Relaxed structures: Pm-3m LaPd3(100) on P63/mmc MnTe(10-10)

3 cells of LaPd3(100) on 2 of MnTe(10-10), with [010] along [1-210]; the film is strained by +4.7% and −1.7% in the plane and −1.0% along its normal. The learned potential PET-MAD placed the film on the substrate, for up to three pairs of terminations. DFT then relaxed up to 6 Å on each side of the interface, with the rest of the substrate held and the rest of the film rigid, and the same atoms of each slab alone.

The strained slab of Pm-3m LaPd3(100) alone (9 La and 27 Pd atoms), relaxed in r2SCAN+rVV10:
36
Lattice="4.1127 0 0 0 13.1428 0 0 0 24" pbc="T T F"
Pd 2.059 0.214 6.845
Pd 2.059 4.595 6.845
Pd 2.059 8.976 6.845
Pd 0.004 2.405 6.865
Pd 0.004 6.786 6.865
Pd 0.004 11.167 6.865
La 0.004 0.215 8.741
La 0.004 4.596 8.741
La 0.004 8.977 8.741
Pd 2.06 2.405 8.861
Pd 2.06 6.786 8.861
Pd 2.06 11.167 8.861
Pd 2.06 0.215 10.871
Pd 0.005 2.407 10.883
Pd 2.06 4.596 10.871
Pd 0.005 6.787 10.883
Pd 2.06 8.977 10.871
Pd 0.005 11.168 10.883
La 0.003 0.217 12.893
Pd 2.063 2.407 12.896
La 0.003 4.598 12.893
Pd 2.063 6.788 12.896
La 0.003 8.979 12.893
Pd 2.063 11.169 12.896
Pd 2.063 0.212 15.016
Pd 0.01 2.408 14.973
Pd 2.063 4.593 15.016
Pd 0.01 6.789 14.973
Pd 2.063 8.974 15.016
Pd 0.01 11.169 14.973
Pd 2.064 2.4 16.782
Pd 2.064 6.781 16.782
Pd 2.064 11.162 16.782
La 0.008 0.216 17.162
La 0.008 4.597 17.162
La 0.008 8.978 17.162

The interface (9 La, 28 Mn, 27 Pd and 28 Te atoms), relaxed in r2SCAN+rVV10:
92
Lattice="4.1127 0 0 0 13.1428 0 0 0 50.4" pbc="T T F"
Te 2.064 1.645 6.563
Te 2.064 8.217 6.563
Mn 0.005 0.162 7.96
Mn 0.006 3.128 7.962
Mn 0.005 6.733 7.96
Mn 0.006 9.7 7.962
Te 2.06 4.931 9.027
Te 2.06 11.502 9.027
Te 0 1.643 10.425
Te 0 8.214 10.425
Mn 2.054 3.305 11.583
Mn 2.055 6.56 11.586
Mn 2.054 9.876 11.583
Mn 2.055 13.131 11.586
Te 0 4.928 12.831
Te 0 11.5 12.831
Te 2.056 1.643 14.018
Te 2.056 8.214 14.018
Mn 0 0 15.206
Mn 0 3.286 15.206
Mn 0 6.571 15.206
Mn 0 9.857 15.206
Te 2.056 4.928 16.393
Te 2.056 11.5 16.393
Te 0 1.643 17.58
Te 0 8.214 17.58
Mn 2.056 0 18.767
Mn 2.056 3.286 18.767
Mn 2.056 6.571 18.767
Mn 2.056 9.857 18.767
Te 0 4.928 19.955
Te 0 11.5 19.955
Te 2.056 1.643 21.142
Te 2.056 8.214 21.142
Mn 0 0 22.329
Mn 0 3.286 22.329
Mn 0 6.571 22.329
Mn 0 9.857 22.329
Te 2.056 4.928 23.516
Te 2.056 11.5 23.516
Te 0 1.643 24.703
Te 0 8.214 24.703
Mn 2.102 3.294 25.761
Mn 2.049 13.07 25.845
Mn 2.035 6.577 25.901
Mn 2.029 9.881 25.965
Te 0.073 4.713 27.196
Te 4.034 11.599 27.175
Te 1.873 8.158 28.302
Mn 3.814 6.523 29.324
Mn 3.089 10.351 29.453
Te 2.889 1.593 29.612
Mn 0.821 3.413 29.615
Te 1.437 5.549 31.188
Te 0.997 10.81 31.225
Mn 0.896 0.721 31.363
La 3.037 3.208 33.388
La 3.087 7.641 33.48
La 3.033 12.085 33.609
Pd 0.978 5.447 33.812
Pd 1.002 9.8 33.769
Pd 0.978 1.097 33.875
Pd 0.988 3.305 35.596
Pd 3.051 5.471 35.641
Pd 1.009 7.665 35.588
Pd 3.035 1.12 35.705
Pd 3.053 9.838 35.653
Pd 0.982 12.009 35.69
Pd 0.986 1.1 37.733
La 3.046 3.308 37.726
Pd 0.994 5.49 37.724
La 3.053 7.661 37.725
Pd 0.992 9.841 37.732
La 3.042 12.036 37.768
Pd 3.048 1.093 39.758
Pd 0.989 3.28 39.761
Pd 3.048 5.473 39.758
Pd 0.989 7.661 39.761
Pd 3.048 9.854 39.758
Pd 0.989 12.042 39.761
Pd 0.987 1.089 41.78
Pd 0.987 5.47 41.78
Pd 0.987 9.851 41.78
La 3.046 3.284 41.9
La 3.046 7.664 41.9
La 3.046 12.045 41.9
Pd 3.042 1.09 43.76
Pd 0.987 3.275 43.788
Pd 3.042 5.471 43.76
Pd 0.987 7.656 43.788
Pd 3.042 9.851 43.76
Pd 0.987 12.037 43.788

The strained slab of Pm-3m LaPd3(100) alone (9 La and 27 Pd atoms), relaxed in r2SCAN+rVV10:
36
Lattice="4.1127 0 0 0 13.1428 0 0 0 24" pbc="T T F"
La 3.044 3.279 6.889
La 3.044 7.66 6.889
La 3.044 12.041 6.889
Pd 0.989 1.084 7.256
Pd 0.989 5.465 7.256
Pd 0.989 9.846 7.256
Pd 0.988 3.275 9.007
Pd 0.988 7.656 9.007
Pd 0.988 12.037 9.007
Pd 3.045 1.087 9.055
Pd 3.045 5.468 9.055
Pd 3.045 9.848 9.055
Pd 0.989 1.087 11.095
La 3.044 3.278 11.121
Pd 0.989 5.468 11.095
La 3.044 7.659 11.121
Pd 0.989 9.849 11.095
La 3.044 12.04 11.121
Pd 3.046 1.089 13.131
Pd 0.988 3.277 13.133
Pd 3.046 5.47 13.131
Pd 0.988 7.658 13.133
Pd 3.046 9.851 13.131
Pd 0.988 12.039 13.133
Pd 0.986 1.086 15.152
Pd 0.986 5.467 15.152
Pd 0.986 9.848 15.152
La 3.045 3.28 15.272
La 3.045 7.661 15.272
La 3.045 12.042 15.272
Pd 3.041 1.086 17.132
Pd 3.041 5.467 17.132
Pd 3.041 9.848 17.132
Pd 0.985 3.272 17.16
Pd 0.985 7.653 17.16
Pd 0.985 12.034 17.16
